Relaxed structures from a DFT study of the gas-phase protolysis SiF4 + HI → SiF3I + HF

They can include metastable forms and fragments. Learned potentials proposed many of the starting structures.

A free molecule (3 F, 1 I and 1 Si atoms, singlet), relaxed in ωB97X-D3(BJ):
5
pbc="F F F"
F 0.304 -1.221 1.036
Si -0.025 0.028 0.133
F 0.858 1.235 0.627
F -1.538 0.406 0.353
I 0.401 -0.448 -2.148
